Relaxed structures: R-3m Bi2Te3(0001) on F-43m ZnS(110)

5 cells of Bi2Te3(0001) on 4 of ZnS(110), with [10-10] along [1-10]; the film is strained by −0.2% and −2.2% in the plane and +1.4% along its normal. The learned potential PET-MAD placed the film on the substrate, for up to three pairs of terminations. DFT then relaxed up to 6 Å on each side of the interface, with the rest of the substrate held and the rest of the film rigid, and the same atoms of each slab alone.

The interface (30 Bi, 40 S, 45 Te and 40 Zn atoms), relaxed in r2SCAN+rVV10:
155
Lattice="-7.595 0 0 -3.7975 -10.7409 0 0 0 64" pbc="T T F"
S -7.597 -6.62 7.434
S -3.799 -6.62 7.434
S -7.597 -1.25 7.434
S -3.799 -1.25 7.434
Zn -9.497 -7.673 7.999
Zn -5.699 -7.673 7.999
Zn -5.699 -2.303 7.999
Zn -1.902 -2.303 7.999
Zn -7.593 -5.375 9.374
Zn -3.796 -5.375 9.374
Zn -7.593 -0.004 9.374
Zn -3.796 -0.004 9.374
S -9.493 -9.398 9.475
S -5.695 -9.398 9.475
S -5.695 -4.027 9.475
S -1.898 -4.027 9.475
S -7.594 -6.694 11.332
S -3.796 -6.694 11.332
S -7.594 -1.323 11.332
S -3.796 -1.323 11.332
Zn -9.493 -8.045 11.382
Zn -5.695 -8.045 11.382
Zn -5.695 -2.675 11.382
Zn -1.898 -2.675 11.382
S -9.494 -9.398 13.252
S -5.696 -9.398 13.252
Zn -7.595 -5.37 13.252
Zn -3.798 -5.37 13.252
S -5.696 -4.028 13.252
S -1.899 -4.028 13.252
Zn -3.798 0 13.252
Zn 0 0 13.252
Zn -9.494 -8.056 15.151
Zn -5.696 -8.056 15.151
S -7.595 -6.713 15.151
S -3.798 -6.713 15.151
Zn -5.696 -2.685 15.151
Zn -1.899 -2.685 15.151
S -7.595 -1.343 15.151
S -3.798 -1.343 15.151
S -9.494 -9.398 17.05
S -5.696 -9.398 17.05
Zn -7.595 -5.37 17.05
Zn -3.798 -5.37 17.05
S -5.696 -4.028 17.05
S -1.899 -4.028 17.05
Zn -3.798 0 17.05
Zn 0 0 17.05
Zn -9.494 -8.056 18.948
Zn -5.696 -8.056 18.948
S -7.595 -6.713 18.948
S -3.798 -6.713 18.948
Zn -5.696 -2.685 18.948
Zn -1.899 -2.685 18.948
S -7.595 -1.343 18.948
S -3.798 -1.343 18.948
Zn -7.594 -10.726 20.819
Zn -7.594 -5.361 20.828
Zn -3.798 -5.358 20.828
Zn 0 0 20.842
S -9.496 -9.387 20.854
S -5.693 -9.386 20.857
S -5.697 -4.013 20.858
S -1.897 -4.014 20.856
S -7.595 -6.718 22.732
S -3.797 -6.717 22.73
S -3.798 -1.343 22.721
Zn -9.499 -8.064 22.795
Zn -5.69 -8.064 22.8
Zn -5.692 -2.693 22.806
Zn -1.903 -2.691 22.799
S -7.595 -1.348 22.754
Zn -7.595 -10.389 24.229
Zn -3.797 -5.078 24.307
Zn -7.597 -5.029 24.256
Zn -3.799 -10.458 24.358
S -9.496 -9.304 24.73
S -5.696 -9.301 24.741
S -5.688 -3.94 24.742
S -1.909 -3.933 24.735
Te -3.847 -6.702 27.529
Te -3.833 -2.38 27.59
Te -7.633 -0.338 27.572
Te -7.616 -8.843 27.679
Te -7.624 -4.641 27.685
Bi -10.146 -8.864 29.284
Bi -2.569 -4.582 29.309
Bi -6.324 -2.432 29.338
Bi -6.325 -6.734 29.404
Bi -2.556 -0.29 29.359
Te -5.059 -8.887 31.445
Te -8.884 -6.733 31.373
Te -5.068 -4.562 31.428
Te -1.274 -2.443 31.407
Te -5.081 -0.265 31.373
Bi -7.582 -8.872 33.47
Bi -3.785 -6.724 33.47
Bi -7.582 -4.576 33.47
Bi -3.785 -2.428 33.47
Bi -7.582 -0.279 33.47
Te -10.102 -8.875 35.22
Te -6.305 -6.727 35.22
Te -2.507 -4.579 35.22
Te -6.305 -2.43 35.22
Te -2.507 -0.282 35.22
Te -5.077 -8.871 38.27
Te -8.874 -6.723 38.27
Te -5.077 -4.575 38.27
Te -1.279 -2.427 38.27
Te -5.077 -0.279 38.27
Bi -7.594 -8.87 40.017
Bi -3.797 -6.722 40.017
Bi -7.594 -4.574 40.017
Bi -3.796 -2.425 40.017
Bi -7.594 -0.277 40.017
Te -10.119 -8.873 42.081
Te -6.321 -6.725 42.081
Te -2.523 -4.577 42.081
Te -6.321 -2.428 42.081
Te -2.524 -0.28 42.081
Bi -5.051 -8.872 44.146
Bi -8.848 -6.724 44.146
Bi -5.051 -4.576 44.146
Bi -1.253 -2.428 44.146
Bi -5.051 -0.279 44.146
Te -7.571 -8.875 45.896
Te -3.773 -6.727 45.896
Te -7.571 -4.579 45.896
Te -3.773 -2.43 45.896
Te -7.571 -0.282 45.896
Te -10.14 -8.871 48.947
Te -6.343 -6.723 48.947
Te -2.545 -4.575 48.947
Te -6.343 -2.427 48.947
Te -2.545 -0.279 48.947
Bi -5.062 -8.87 50.693
Bi -8.86 -6.722 50.693
Bi -5.062 -4.574 50.693
Bi -1.265 -2.425 50.693
Bi -5.062 -0.277 50.693
Te -7.568 -8.871 52.753
Te -3.771 -6.723 52.753
Te -7.568 -4.574 52.753
Te -3.771 -2.426 52.753
Te -7.568 -0.278 52.753
Bi -10.074 -8.869 54.839
Bi -6.277 -6.721 54.839
Bi -2.479 -4.573 54.839
Bi -6.277 -2.425 54.839
Bi -2.479 -0.277 54.839
Te -4.995 -8.872 56.574
Te -8.792 -6.724 56.574
Te -4.995 -4.575 56.574
Te -1.197 -2.427 56.574
Te -4.995 -0.279 56.574

The strained slab of R-3m Bi2Te3(0001) alone (30 Bi and 45 Te atoms), relaxed in r2SCAN+rVV10:
75
Lattice="-7.595 0 0 -3.7975 -10.7409 0 0 0 43.2" pbc="T T F"
Te -7.641 -8.878 7.109
Te -3.844 -6.729 7.11
Te -7.641 -4.578 7.112
Te -3.845 -2.431 7.108
Te -7.642 -0.283 7.108
Bi -10.156 -8.879 8.844
Bi -6.36 -6.729 8.842
Bi -2.562 -4.58 8.842
Bi -6.359 -2.43 8.843
Bi -2.561 -0.284 8.843
Te -5.069 -8.875 10.929
Te -8.866 -6.728 10.927
Te -5.07 -4.58 10.929
Te -1.273 -2.434 10.929
Te -5.07 -0.285 10.928
Bi -7.576 -8.877 12.987
Bi -3.779 -6.729 12.987
Bi -7.576 -4.58 12.987
Bi -3.779 -2.432 12.987
Bi -7.576 -0.284 12.987
Te -10.096 -8.88 14.737
Te -6.299 -6.732 14.737
Te -2.501 -4.583 14.737
Te -6.299 -2.435 14.737
Te -2.501 -0.287 14.737
Te -5.071 -8.876 17.788
Te -8.868 -6.728 17.788
Te -5.071 -4.58 17.788
Te -1.273 -2.432 17.788
Te -5.071 -0.283 17.788
Bi -7.588 -8.875 19.534
Bi -3.79 -6.727 19.534
Bi -7.588 -4.578 19.534
Bi -3.79 -2.43 19.534
Bi -7.588 -0.282 19.534
Te -10.112 -8.878 21.599
Te -6.315 -6.73 21.599
Te -2.517 -4.581 21.599
Te -6.315 -2.433 21.599
Te -2.517 -0.285 21.599
Bi -5.044 -8.877 23.664
Bi -8.842 -6.729 23.664
Bi -5.044 -4.58 23.664
Bi -1.247 -2.432 23.664
Bi -5.044 -0.284 23.664
Te -7.564 -8.88 25.414
Te -3.767 -6.732 25.414
Te -7.564 -4.583 25.414
Te -3.767 -2.435 25.414
Te -7.564 -0.287 25.414
Te -10.134 -8.876 28.464
Te -6.336 -6.728 28.464
Te -2.539 -4.58 28.464
Te -6.336 -2.432 28.464
Te -2.539 -0.283 28.464
Bi -5.056 -8.875 30.211
Bi -8.854 -6.727 30.211
Bi -5.056 -4.578 30.211
Bi -1.259 -2.43 30.211
Bi -5.056 -0.282 30.211
Te -7.562 -8.876 32.27
Te -3.764 -6.727 32.27
Te -7.562 -4.579 32.27
Te -3.764 -2.431 32.27
Te -7.562 -0.283 32.27
Bi -10.068 -8.874 34.357
Bi -6.271 -6.726 34.357
Bi -2.473 -4.578 34.357
Bi -6.271 -2.43 34.357
Bi -2.473 -0.281 34.357
Te -4.988 -8.877 36.092
Te -8.786 -6.728 36.092
Te -4.988 -4.58 36.092
Te -1.191 -2.432 36.092
Te -4.988 -0.284 36.092
